Relaxed crystal structures

Mn5CP2 (Cmcm), relaxed in r2SCAN+rVV10:
{"group": "Cmcm", "cell": {"a": 3.852, "b": 6.444, "c": 16.609}, "sites": [["Mn", "4c", 0, 0.1631, 0.25], ["Mn", "8f", 0, 0.1697, 0.5463], ["Mn", "8f", 0, 0.4912, 0.6418], ["C", "4c", 0, 0.5171, 0.25], ["P", "8f", 0, 0.169, 0.1021]]}

Mn5CP2 (Pbam), relaxed in r2SCAN+rVV10:
{"group": "Pbam", "cell": {"a": 8.735, "b": 6.54, "c": 3.135}, "sites": [["C", "2a", 0, 0, 0], ["Mn", "2c", 0, 0.5, 0], ["Mn", "4g", 0.2001, 0.1237, 0], ["Mn", "4h", 0.0646, 0.8119, 0.5], ["P", "4h", 0.3284, 0.9018, 0.5]]}

Mn5CP2 (C2/m), relaxed in r2SCAN+rVV10:
{"group": "C2/m", "cell": {"a": 16.689, "b": 3.171, "c": 7.097, "beta": 104.42}, "sites": [["C", "2a", 0, 0, 0], ["C", "2c", 0, 0, 0.5], ["Mn", "4i", 0.0423, 0, 0.2756], ["Mn", "4i", 0.5783, 0, 0.9854], ["Mn", "4i", 0.5769, 0, 0.6053], ["Mn", "4i", 0.1998, 0, 0.5506], ["Mn", "4i", 0.2269, 0, 0.1599], ["P", "4i", 0.1551, 0, 0.837], ["P", "4i", 0.648, 0, 0.316]]}

Mn5CP2 (Pmna), relaxed in r2SCAN+rVV10:
{"group": "Pmna", "cell": {"a": 15.539, "b": 5.152, "c": 5.151}, "sites": [["Mn", "4e", 0.1304, 0, 0], ["Mn", "4f", 0.3696, 0.5, 0], ["Mn", "4g", 0.25, 0.2497, 0.25], ["Mn", "4h", 0, 0.1614, 0.6614], ["Mn", "4h", 0, 0.3385, 0.1617], ["C", "2a", 0, 0, 0], ["C", "2c", 0.5, 0.5, 0], ["P", "4e", 0.356, 0, 0], ["P", "4f", 0.1425, 0.5, 0]]}

Mn3CP (Cmcm), relaxed in r2SCAN+rVV10:
{"group": "Cmcm", "cell": {"a": 3.052, "b": 9.848, "c": 7.223}, "sites": [["C", "4a", 0, 0, 0], ["P", "4c", 0, 0.2588, 0.25], ["Mn", "4c", 0, 0.9362, 0.25], ["Mn", "8f", 0, 0.6305, 0.4425]]}

Mn5CP2 (Pnma), relaxed in r2SCAN+rVV10:
{"group": "Pnma", "cell": {"a": 7.093, "b": 3.167, "c": 16.17}, "sites": [["C", "4c", 0.643, 0.25, 0.2459], ["Mn", "4c", 0.8975, 0.25, 0.2078], ["Mn", "4c", 0.5866, 0.75, 0.1703], ["Mn", "4c", 0.2077, 0.75, 0.1744], ["Mn", "4c", 0.0804, 0.25, 0.0503], ["Mn", "4c", 0.6737, 0.25, 0.0232], ["P", "4c", 0.3915, 0.25, 0.0947], ["P", "4c", 0.8769, 0.75, 0.1019]]}

Mn5CP2 (C2/m), relaxed in r2SCAN+rVV10:
{"group": "C2/m", "cell": {"a": 79.331, "b": 3.111, "c": 7.189, "beta": 92.66}, "sites": [["C", "2a", 0, 0, 0], ["C", "2c", 0, 0, 0.5], ["C", "4i", 0.5606, 0, 0.0301], ["C", "4i", 0.5607, 0, 0.5323], ["C", "4i", 0.1217, 0, 0.0656], ["C", "4i", 0.1209, 0, 0.5589], ["Mn", "4i", 0.0079, 0, 0.2541], ["Mn", "4i", 0.5164, 0, 0.9537], ["Mn", "4i", 0.5165, 0, 0.5632], ["Mn", "4i", 0.0442, 0, 0.0775], ["Mn", "4i", 0.0442, 0, 0.4679], ["Mn", "4i", 0.5527, 0, 0.7772], ["Mn", "4i", 0.5683, 0, 0.2851], ["Mn", "4i", 0.0771, 0, 0.9841], ["Mn", "4i", 0.0771, 0, 0.5961], ["Mn", "4i", 0.6051, 0, 0.1102], ["Mn", "4i", 0.6049, 0, 0.4971], ["Mn", "4i", 0.1138, 0, 0.8116], ["Mn", "4i", 0.1301, 0, 0.317], ["Mn", "4i", 0.6385, 0, 0.0203], ["Mn", "4i", 0.6368, 0, 0.6312], ["Mn", "4i", 0.161, 0, 0.5299], ["Mn", "4i", 0.1676, 0, 0.1211], ["Mn", "4i", 0.6748, 0, 0.8051], ["Mn", "4i", 0.6819, 0, 0.3965], ["Mn", "4i", 0.2, 0, 0.908], ["Mn", "4i", 0.2076, 0, 0.3158], ["Mn", "4i", 0.7137, 0, 0.6436], ["Mn", "4i", 0.7214, 0, 0.0533], ["Mn", "4i", 0.2392, 0, 0.5622], ["Mn", "4i", 0.247, 0, 0.161], ["P", "4i", 0.0312, 0, 0.766], ["P", "4i", 0.5294, 0, 0.2651], ["P", "4i", 0.5921, 0, 0.7981], ["P", "4i", 0.0899, 0, 0.2957], ["P", "4i", 0.1519, 0, 0.8284], ["P", "4i", 0.6521, 0, 0.3194], ["P", "4i", 0.6915, 0, 0.1069], ["P", "4i", 0.1904, 0, 0.6059], ["P", "4i", 0.2296, 0, 0.8537], ["P", "4i", 0.7311, 0, 0.3542]]}

Mn5CP2 (Pnma), no spin, relaxed in r2SCAN+rVV10:
{"group": "Pnma", "cell": {"a": 6.6, "b": 3.293, "c": 14.989}, "sites": [["C", "4c", 0.6218, 0.25, 0.2498], ["Mn", "4c", 0.872, 0.25, 0.199], ["Mn", "4c", 0.559, 0.75, 0.175], ["Mn", "4c", 0.1867, 0.75, 0.1798], ["Mn", "4c", 0.0717, 0.25, 0.0487], ["Mn", "4c", 0.6747, 0.25, 0.0306], ["P", "4c", 0.3786, 0.25, 0.0935], ["P", "4c", 0.8672, 0.75, 0.0997]]}

Mn5CP2 (Pbam), no spin, relaxed in r2SCAN+rVV10:
{"group": "Pbam", "cell": {"a": 8.06, "b": 5.815, "c": 3.369}, "sites": [["C", "2a", 0, 0, 0], ["Mn", "2c", 0, 0.5, 0], ["Mn", "4g", 0.1977, 0.1478, 0], ["Mn", "4h", 0.066, 0.8225, 0.5], ["P", "4h", 0.3297, 0.9284, 0.5]]}
